Relaxed structures: P6/mmm YCo5(0001) on Pm-3m ScAl3(111)

4 cells of YCo5(0001) on 3 of ScAl3(111), with [2-1-10] along [1-21]; the film is strained by +1.5% and +1.5% in the plane and −1.7% along its normal. The learned potential PET-MAD placed the film on the substrate, for up to three pairs of terminations. DFT then relaxed up to 6 Å on each side of the interface, with the rest of the substrate held and the rest of the film rigid, and the same atoms of each slab alone.

The interface (45 Al, 60 Co, 15 Sc and 12 Y atoms), relaxed in r2SCAN+rVV10:
132
Lattice="0 9.9926 0 -8.6538 -4.9963 0 0 0 34.56" pbc="T T F"
Al -7.195 -4.149 6.806
Al -5.771 -1.688 6.807
Al -7.231 0.847 6.808
Al -4.311 0.848 6.806
Al -1.462 0.847 6.808
Al -2.887 3.308 6.807
Al -4.347 5.843 6.808
Al -1.426 5.844 6.806
Al -0.002 8.304 6.807
Sc -2.889 -1.661 6.893
Sc -5.774 3.335 6.893
Sc -0.005 3.335 6.893
Al -7.203 -2.502 9.209
Al -4.34 -2.502 9.208
Al -2.888 0.013 9.207
Al -7.224 2.494 9.208
Al -4.318 2.494 9.209
Al -1.455 2.494 9.208
Al -5.772 5.01 9.207
Al -0.003 5.01 9.207
Al -1.434 7.49 9.209
Sc -5.772 0.001 9.271
Sc -0.003 0.001 9.271
Sc -2.888 4.997 9.271
Sc -5.769 -3.331 11.588
Al -7.212 -0.833 11.588
Al -4.327 -0.833 11.588
Al -1.442 -0.833 11.588
Al -5.769 1.665 11.588
Sc -2.885 1.665 11.588
Al 0 1.665 11.588
Al -7.212 4.164 11.588
Al -4.327 4.164 11.588
Al -1.442 4.164 11.588
Al -2.885 6.662 11.588
Sc 0 6.662 11.588
Al -5.75 -1.705 13.905
Al -7.252 0.823 13.904
Al -4.313 0.873 13.901
Al -1.457 0.871 13.906
Al -7.169 5.829 13.903
Al -0.029 8.295 13.9
Sc -8.609 -1.693 13.953
Sc -2.881 -1.617 13.954
Sc -5.811 3.301 13.95
Al -2.887 3.368 13.966
Al -4.293 5.808 13.965
Al -1.476 5.811 13.966
Sc -5.77 -0.001 16.12
Sc -0.002 -0.001 16.121
Al -4.36 -2.505 16.242
Al -8.641 0.027 16.236
Al -4.311 2.475 16.242
Al -1.46 2.471 16.238
Al -5.779 5.013 16.241
Al -1.405 7.485 16.241
Sc -2.88 4.993 16.613
Al -7.227 -2.492 17.003
Al -2.886 -0.022 17.017
Al -7.191 2.509 17.011
Co -2.882 2.442 18.24
Co -0.691 3.726 18.248
Co -5.076 6.258 18.241
Co -0.682 6.262 18.245
Co -2.883 7.533 18.244
Co -5.047 -1.266 18.284
Co -7.228 0.007 18.269
Co -5.028 1.254 18.276
Co -0.739 1.252 18.285
Co -5.073 3.727 18.258
Co -7.194 5.006 18.268
Co -0.724 8.725 18.277
Y -7.208 -2.5 20.189
Co -5.783 0.012 20.158
Y -2.884 -0.004 20.205
Y -7.209 2.496 20.199
Co -4.248 2.529 20.174
Co -1.516 2.568 20.167
Co -8.637 4.984 20.158
Co -5.743 5.004 20.174
Y -2.882 4.993 20.152
Co -0.025 4.981 20.172
Co -4.247 7.427 20.166
Co -1.518 7.45 20.172
Co -5.045 -1.254 22.079
Co -7.215 -0.004 22.088
Co -5.044 1.246 22.083
Co -0.723 1.25 22.078
Co -2.882 2.494 22.096
Co -5.041 3.746 22.099
Co -0.724 3.747 22.098
Co -7.207 4.996 22.089
Co -5.042 6.242 22.096
Co -0.724 6.242 22.098
Co -2.883 7.493 22.097
Co -0.723 8.741 22.081
Y -7.21 -2.5 24.016
Co -8.652 -0.002 24.016
Co -5.768 -0.002 24.016
Y -2.883 -0.002 24.016
Y -7.21 2.496 24.016
Co -4.326 2.496 24.016
Co -1.441 2.496 24.016
Co -8.652 4.994 24.016
Co -5.768 4.994 24.016
Y -2.883 4.994 24.016
Co -4.326 7.492 24.016
Co -1.441 7.492 24.016
Co -5.047 -1.251 25.927
Co -7.21 -0.002 25.927
Co -5.047 1.247 25.927
Co -0.72 1.247 25.927
Co -2.883 2.496 25.927
Co -5.047 3.745 25.927
Co -0.72 3.745 25.927
Co -7.21 4.994 25.927
Co -5.047 6.243 25.927
Co -0.72 6.243 25.927
Co -2.883 7.492 25.927
Co -0.72 8.741 25.927
Y -7.21 -2.5 27.839
Co -8.652 -0.002 27.839
Co -5.768 -0.002 27.839
Y -2.883 -0.002 27.839
Y -7.21 2.496 27.839
Co -4.326 2.496 27.839
Co -1.441 2.496 27.839
Co -8.652 4.994 27.839
Co -5.768 4.994 27.839
Y -2.883 4.994 27.839
Co -4.326 7.492 27.839
Co -1.441 7.492 27.839

The strained slab of P6/mmm YCo5(0001) alone (60 Co and 12 Y atoms), relaxed in r2SCAN+rVV10:
72
Lattice="0 9.9926 0 -8.6538 -4.9963 0 0 0 23.04" pbc="T T F"
Co -5.089 -1.268 6.726
Co -7.216 0.044 6.726
Co -0.762 1.231 6.726
Co -2.89 2.542 6.726
Co -5.089 3.729 6.726
Co -7.216 5.04 6.726
Co -0.762 6.227 6.726
Co -2.89 7.538 6.726
Co -5.153 1.308 6.882
Co -0.826 3.806 6.882
Co -5.153 6.305 6.882
Co -0.826 8.803 6.882
Co -8.588 -4.915 8.628
Y -7.214 -2.497 8.613
Co -4.261 -2.417 8.628
Co -5.803 -0.103 8.629
Y -2.887 0.001 8.613
Co -8.588 0.081 8.628
Co -1.476 2.395 8.629
Y -7.214 2.499 8.613
Co -4.261 2.58 8.628
Co -5.803 4.893 8.629
Y -2.887 4.997 8.613
Co -1.476 7.391 8.629
Co -5.046 1.246 10.515
Co -0.719 3.744 10.515
Co -5.046 6.242 10.515
Co -0.719 8.74 10.515
Co -5.043 -1.258 10.57
Co -7.202 -0.001 10.565
Co -0.716 1.24 10.57
Co -2.875 2.497 10.565
Co -5.043 3.738 10.57
Co -7.202 4.995 10.565
Co -0.716 6.236 10.57
Co -2.875 7.493 10.565
Y -7.209 -2.501 12.476
Co -8.652 -0.003 12.476
Co -5.767 -0.003 12.476
Y -2.882 -0.003 12.476
Y -7.209 2.495 12.476
Co -4.325 2.495 12.476
Co -1.44 2.495 12.476
Co -8.652 4.994 12.476
Co -5.767 4.994 12.476
Y -2.882 4.994 12.476
Co -4.325 7.492 12.476
Co -1.44 7.492 12.476
Co -5.046 -1.252 14.387
Co -7.209 -0.003 14.387
Co -5.046 1.246 14.387
Co -0.719 1.246 14.387
Co -2.882 2.495 14.387
Co -5.046 3.744 14.387
Co -0.719 3.744 14.387
Co -7.209 4.994 14.387
Co -5.046 6.243 14.387
Co -0.719 6.243 14.387
Co -2.882 7.492 14.387
Co -0.719 8.741 14.387
Y -7.209 -2.501 16.298
Co -8.652 -0.003 16.298
Co -5.767 -0.003 16.298
Y -2.882 -0.003 16.298
Y -7.209 2.495 16.298
Co -4.325 2.495 16.298
Co -1.44 2.495 16.298
Co -8.652 4.994 16.298
Co -5.767 4.994 16.298
Y -2.882 4.994 16.298
Co -4.325 7.492 16.298
Co -1.44 7.492 16.298
